Relaxed structures: P21/c Co2Al9(001) on Fdd2 Ba3P4(110)

2 cells of Co2Al9(001) on 1 of Ba3P4(110), with [010] along [001]; the film is strained by −0.5% and −4.2% in the plane and +1.4% along its normal. The learned potential PET-MAD placed the film on the substrate, for up to three pairs of terminations. DFT then relaxed up to 6 Å on each side of the interface, with the rest of the substrate held and the rest of the film rigid, and the same atoms of each slab alone.

The interface (54 Al, 24 Ba, 12 Co and 32 P atoms), relaxed in r2SCAN+rVV10:
122
Lattice="6.1838 0 0 0 11.7431 0 0 0 50.4" pbc="T T F"
P 0.297 8.518 7.662
Ba 1.533 5.775 8.386
Ba 0.134 11.534 8.374
P 6.12 2.965 9.287
P 4.807 4.76 9.343
P 1.632 8.858 9.358
Ba 4.671 8.109 10.186
Ba 3.097 2.466 10.537
P 4.7 11.541 11.024
P 6.155 1.508 11.084
P 1.533 7.465 11.209
Ba 1.596 10.559 12.164
Ba 0.042 4.645 12.258
P 0.13 7.81 12.911
P 3.222 3.838 13.378
Ba 3.145 7.019 14.017
Ba 4.691 1.049 14.137
P 1.676 0.127 15.136
P 4.6 4.169 15.089
P 3.054 10.128 15.16
Ba 1.549 3.485 16.019
Ba 0.003 9.356 16.019
P 4.6 2.8 16.949
P 1.676 6.842 16.901
P 3.054 8.584 16.878
Ba 4.691 5.92 17.9
Ba 3.145 11.694 18.021
P 3.222 3.132 18.66
P 0.13 10.903 19.127
Ba 0.053 2.341 19.766
Ba 1.599 8.114 19.886
P 1.508 11.234 20.837
P 6.146 5.45 20.909
P 4.768 7.192 20.885
Ba 3.095 4.678 21.768
Ba 4.641 10.55 21.768
P 6.146 3.906 22.627
P 4.768 2.164 22.65
P 1.508 9.865 22.698
Ba 1.599 1.242 23.649
Ba 0.053 7.016 23.77
P 0.13 10.197 24.408
P 3.135 6.276 24.874
Ba 4.696 3.501 25.535
Ba 3.098 9.434 25.586
P 4.615 6.666 26.475
P 1.67 2.557 26.623
P 3.052 0.832 26.678
Ba 0.083 0.017 27.516
Ba 1.716 5.864 27.871
P 4.848 5.184 28.151
P 3.164 11.076 28.524
P 1.747 9.387 28.815
Ba 4.822 8.466 29.173
Ba 3.489 2.551 29.284
P 4.127 5.601 30.234
Co 2.279 11.024 30.551
Al 0.564 0.718 31.338
Co 2.232 5.3 31.259
Al 0.721 3.563 31.418
Al 0.088 6.32 31.519
Al 1.036 9.264 31.566
Al 3.902 9.967 32.024
Al 3.319 0.956 32.064
Al 3.218 7.248 32.094
Al 4.104 4.093 32.153
Co 5.338 2.158 32.599
Co 5.351 8.22 32.637
Al 2.252 5.125 33.684
Al 1.124 1.608 33.928
Al 2.328 10.986 33.884
Al 6.046 3.879 34.046
Al 4.909 6.223 34.007
Al 1.087 7.492 33.966
Al 4.904 0.35 34.089
Al 6.082 9.755 34.113
Al 3.654 2.669 34.44
Al 3.654 8.579 34.455
Co 0.594 5.603 35.468
Co 0.586 11.485 35.471
Al 1.702 3.599 35.993
Al 2.723 6.514 36.03
Al 2.691 0.677 36.116
Al 1.645 9.439 36.071
Al 5.828 1.796 36.313
Al 4.755 4.68 36.333
Al 5.791 7.626 36.296
Al 4.742 10.574 36.373
Co 3.69 2.673 36.929
Co 3.69 8.544 36.929
Al 0.548 5.545 37.984
Al 0.548 11.417 37.984
Al 4.178 0.794 38.349
Al 1.72 2.062 38.272
Al 2.957 4.358 38.336
Al 4.178 6.665 38.349
Al 1.72 7.933 38.272
Al 2.957 10.23 38.336
Al 5.364 3.172 38.746
Al 5.364 9.044 38.746
Co 2.23 0.204 39.69
Co 2.23 6.075 39.69
Al 1.134 4.082 40.348
Al 1.134 9.954 40.348
Al 0.106 1.082 40.382
Al 0.106 6.953 40.382
Al 3.186 2.235 40.539
Al 3.186 8.107 40.539
Al 4.272 5.135 40.594
Al 4.272 11.006 40.594
Co 5.307 3.104 41.308
Co 5.307 8.975 41.308
Al 2.201 0.127 42.126
Al 2.201 5.999 42.126
Al 1.093 2.52 42.554
Al 1.093 8.392 42.554
Al 4.675 1.242 42.654
Al 5.999 4.935 42.678
Al 4.675 7.114 42.654
Al 5.999 10.806 42.678
Al 3.458 3.701 42.797
Al 3.458 9.572 42.797

The slab of Fdd2 Ba3P4(110) alone (24 Ba and 32 P atoms), relaxed in r2SCAN+rVV10:
56
Lattice="6.1838 0 0 0 11.7431 0 0 0 35.84" pbc="T T F"
P 0.297 8.518 6.696
Ba 1.533 5.775 7.42
Ba 0.134 11.534 7.409
P 6.12 2.965 8.322
P 4.807 4.76 8.378
P 1.632 8.858 8.393
Ba 4.671 8.109 9.221
Ba 3.097 2.466 9.572
P 6.155 1.508 10.118
P 4.7 11.541 10.059
P 1.533 7.465 10.243
Ba 1.596 10.559 11.198
Ba 0.042 4.645 11.292
P 0.13 7.81 11.945
P 3.222 3.838 12.412
Ba 3.145 7.019 13.051
Ba 4.691 1.049 13.172
P 4.6 4.169 14.123
P 1.676 0.127 14.171
P 3.054 10.128 14.194
Ba 1.549 3.485 15.053
Ba 0.003 9.356 15.053
P 1.676 6.842 15.936
P 3.054 8.584 15.912
P 4.6 2.8 15.983
Ba 4.691 5.92 16.935
Ba 3.145 11.694 17.055
P 3.222 3.132 17.694
P 0.13 10.903 18.162
Ba 0.053 2.341 18.8
Ba 1.599 8.114 18.921
P 6.146 5.45 19.943
P 4.768 7.192 19.92
P 1.508 11.234 19.872
Ba 3.095 4.678 20.802
Ba 4.641 10.55 20.802
P 4.768 2.164 21.685
P 6.146 3.906 21.661
P 1.508 9.865 21.733
Ba 1.599 1.242 22.684
Ba 0.053 7.016 22.804
P 0.13 10.197 23.443
P 3.181 6.254 23.84
Ba 3.132 9.382 24.582
Ba 4.664 3.485 24.661
P 4.592 6.552 25.581
P 3.056 0.778 25.746
P 1.594 2.484 25.802
Ba 6.182 11.566 26.32
Ba 1.566 5.932 26.6
P 4.706 5.229 27.468
P 1.714 9.262 27.486
P 3.011 11.079 27.537
Ba 3.236 2.537 28.45
Ba 4.6 8.252 28.453
P 3.321 5.52 29.128

The strained slab of P21/c Co2Al9(001) alone (54 Al and 12 Co atoms), relaxed in r2SCAN+rVV10:
66
Lattice="6.1838 0 0 0 11.7431 0 0 0 25.6" pbc="T T F"
Co 2.137 5.248 7.068
Co 2.141 11.114 7.061
Al 0.33 0.692 7.175
Al 0.685 3.56 7.208
Al 0.323 6.565 7.173
Al 0.69 9.426 7.212
Al 3.52 1.09 7.491
Al 3.91 3.92 7.515
Al 3.511 6.969 7.502
Al 3.915 9.792 7.515
Co 5.312 2.273 8.346
Co 5.311 8.145 8.348
Al 2.263 5.139 9.382
Al 2.26 11.013 9.377
Al 1.077 1.641 9.681
Al 1.079 7.51 9.678
Al 4.86 0.394 9.82
Al 6.001 3.892 9.835
Al 4.859 6.269 9.823
Al 6.002 9.76 9.84
Al 3.595 2.698 10.099
Al 3.594 8.571 10.099
Co 0.559 5.635 11.185
Co 0.559 11.508 11.185
Al 2.69 0.668 11.729
Al 1.69 3.635 11.699
Al 2.689 6.54 11.73
Al 1.69 9.507 11.699
Al 5.793 1.811 12.014
Al 5.795 7.683 12.014
Al 4.719 4.7 12.074
Al 4.719 10.572 12.074
Co 3.664 2.674 12.622
Co 3.664 8.546 12.622
Al 0.522 5.547 13.676
Al 0.522 11.418 13.676
Al 4.152 0.795 14.042
Al 1.694 2.063 13.964
Al 2.931 4.36 14.028
Al 4.152 6.667 14.042
Al 1.694 7.935 13.964
Al 2.931 10.231 14.028
Al 5.338 3.174 14.438
Al 5.338 9.045 14.438
Co 2.204 0.205 15.382
Co 2.204 6.076 15.382
Al 1.108 4.083 16.041
Al 1.108 9.955 16.041
Al 0.08 1.083 16.075
Al 0.08 6.955 16.075
Al 3.16 2.237 16.232
Al 3.16 8.108 16.232
Al 4.246 5.136 16.286
Al 4.246 11.008 16.286
Co 5.281 3.105 17.001
Co 5.281 8.977 17.001
Al 2.175 0.129 17.819
Al 2.175 6 17.819
Al 1.067 2.521 18.246
Al 1.067 8.393 18.246
Al 4.649 1.243 18.346
Al 4.649 7.115 18.346
Al 5.973 4.936 18.37
Al 5.973 10.808 18.37
Al 3.432 3.702 18.489
Al 3.432 9.574 18.489

The interface (54 Al, 24 Ba, 12 Co and 32 P atoms), relaxed in r2SCAN+rVV10:
122
Lattice="6.1838 0 0 0 11.7431 0 0 0 50.4" pbc="T T F"
P 0.297 8.518 7.565
Ba 1.533 5.775 8.289
Ba 0.134 11.534 8.277
P 6.12 2.965 9.19
P 4.807 4.76 9.246
P 1.632 8.858 9.261
Ba 4.671 8.109 10.089
Ba 3.097 2.466 10.44
P 4.7 11.541 10.927
P 6.155 1.508 10.987
P 1.533 7.465 11.111
Ba 1.596 10.559 12.067
Ba 0.042 4.645 12.16
P 0.13 7.81 12.813
P 3.222 3.838 13.281
Ba 3.145 7.019 13.919
Ba 4.691 1.049 14.04
P 1.676 0.127 15.039
P 4.6 4.169 14.991
P 3.054 10.128 15.062
Ba 1.549 3.485 15.922
Ba 0.003 9.356 15.922
P 1.676 6.842 16.804
P 3.054 8.584 16.781
P 4.6 2.8 16.852
Ba 4.691 5.92 17.803
Ba 3.145 11.694 17.924
P 3.222 3.132 18.562
P 0.13 10.903 19.03
Ba 0.053 2.341 19.668
Ba 1.599 8.114 19.789
P 1.508 11.234 20.74
P 6.146 5.45 20.811
P 4.768 7.192 20.788
Ba 3.095 4.678 21.671
Ba 4.641 10.55 21.671
P 6.146 3.906 22.53
P 4.768 2.164 22.553
P 1.508 9.865 22.601
Ba 1.599 1.242 23.552
Ba 0.053 7.016 23.673
P 0.13 10.197 24.311
P 3.168 6.285 24.803
Ba 4.689 3.467 25.413
Ba 3.088 9.449 25.519
P 4.676 6.672 26.384
P 1.691 2.556 26.539
P 3.062 0.822 26.559
Ba 0.092 0.061 27.486
Ba 1.807 5.891 27.75
P 4.964 5.131 27.961
P 3.1 11.198 28.551
P 1.818 9.375 28.791
Ba 4.917 8.57 28.973
Ba 3.578 2.563 29.196
P 4.311 5.827 30.011
Al 1.441 9.026 31.314
Al 0.114 0.876 31.371
Al 2.688 11.574 31.371
Al 2.398 5.548 31.474
Al 0.045 6.819 31.578
Al 1.267 3.166 31.677
Al 4.987 10.351 31.781
Al 4.945 4.416 31.869
Al 3.851 7.91 32.215
Al 3.931 2.055 32.308
Co 0.838 10.867 32.905
Co 0.718 5.034 33.111
Al 1.784 1.175 33.665
Al 1.813 7.069 33.709
Al 2.901 10.024 33.686
Al 2.866 4.17 33.792
Al 5.991 8.873 33.864
Al 5.011 0.153 33.962
Al 5.98 3.009 34.02
Al 4.916 6.051 33.974
Co 3.837 2.125 34.646
Co 3.845 8.025 34.624
Al 0.697 5.125 35.611
Al 0.734 10.952 35.554
Al 3.103 0.425 35.987
Al 1.898 2.725 35.984
Al 3.118 6.307 35.998
Al 1.918 8.605 35.971
Al 4.347 9.893 36.021
Al 4.325 3.998 36.067
Al 5.522 7.522 36.346
Al 5.515 1.61 36.366
Co 2.383 4.618 37.413
Co 2.383 10.489 37.413
Al 1.293 0.76 37.959
Al 0.241 3.765 37.972
Al 1.293 6.631 37.959
Al 0.241 9.636 37.972
Al 3.345 2.608 38.275
Al 4.376 5.588 38.314
Al 3.345 8.479 38.275
Al 4.376 11.459 38.314
Co 5.479 1.737 38.837
Co 5.479 7.609 38.837
Al 2.429 4.695 39.889
Al 2.429 10.567 39.889
Al 1.21 2.369 40.161
Al 1.21 8.24 40.161
Al 0.018 0.057 40.275
Al 4.957 3.625 40.29
Al 0.018 5.929 40.275
Al 4.957 9.496 40.29
Al 3.755 1.226 40.599
Al 3.755 7.098 40.599
Co 0.73 4.224 41.637
Co 0.73 10.095 41.637
Al 2.622 3.107 42.44
Al 2.622 8.979 42.44
Al 2.055 0.088 42.452
Al 2.055 5.96 42.452
Al 5.833 2.448 42.669
Al 5.833 8.319 42.669
Al 5.177 5.322 42.757
Al 5.177 11.193 42.757
Co 3.908 1.306 42.908
Co 3.908 7.177 42.908

The strained slab of P21/c Co2Al9(001) alone (54 Al and 12 Co atoms), relaxed in r2SCAN+rVV10:
66
Lattice="6.1838 0 0 0 11.7431 0 0 0 25.6" pbc="T T F"
Al 2.626 5.631 7.081
Al 2.629 11.503 7.083
Al 0.101 1.003 7.224
Al 1.419 3.144 7.218
Al 0.101 6.875 7.224
Al 1.421 9.016 7.218
Al 4.928 4.45 7.362
Al 4.929 10.319 7.362
Al 3.876 2.052 7.776
Al 3.876 7.922 7.777
Co 0.757 5.014 8.539
Co 0.758 10.885 8.539
Al 1.811 1.166 9.312
Al 1.812 7.037 9.312
Al 2.889 4.16 9.355
Al 2.889 10.031 9.355
Al 5.981 2.997 9.498
Al 5.981 8.868 9.498
Al 4.925 0.12 9.553
Al 4.926 5.992 9.554
Co 3.856 2.124 10.214
Co 3.856 7.996 10.214
Al 0.728 5.085 11.151
Al 0.728 10.957 11.151
Al 3.118 0.419 11.583
Al 1.921 2.719 11.564
Al 4.349 3.995 11.622
Al 3.118 6.291 11.583
Al 1.921 8.591 11.564
Al 4.349 9.867 11.622
Al 5.532 1.612 11.923
Al 5.532 7.484 11.923
Co 2.394 4.601 12.994
Co 2.394 10.473 12.994
Al 1.305 0.744 13.54
Al 1.305 6.615 13.54
Al 0.253 3.749 13.554
Al 0.253 9.62 13.554
Al 3.357 2.591 13.857
Al 4.388 5.571 13.895
Al 3.357 8.463 13.857
Al 4.388 11.443 13.895
Co 5.491 1.721 14.419
Co 5.491 7.592 14.419
Al 2.44 4.679 15.47
Al 2.44 10.55 15.47
Al 1.221 2.353 15.743
Al 1.221 8.224 15.743
Al 0.029 0.041 15.856
Al 4.969 3.608 15.871
Al 0.029 5.913 15.856
Al 4.969 9.48 15.871
Al 3.767 1.21 16.18
Al 3.767 7.081 16.18
Co 0.742 4.207 17.219
Co 0.742 10.079 17.219
Al 2.067 0.072 18.034
Al 2.634 3.091 18.021
Al 2.067 5.944 18.034
Al 2.634 8.962 18.021
Al 5.845 2.431 18.251
Al 5.189 5.306 18.339
Al 5.845 8.303 18.251
Al 5.189 11.177 18.339
Co 3.92 1.29 18.49
Co 3.92 7.161 18.49
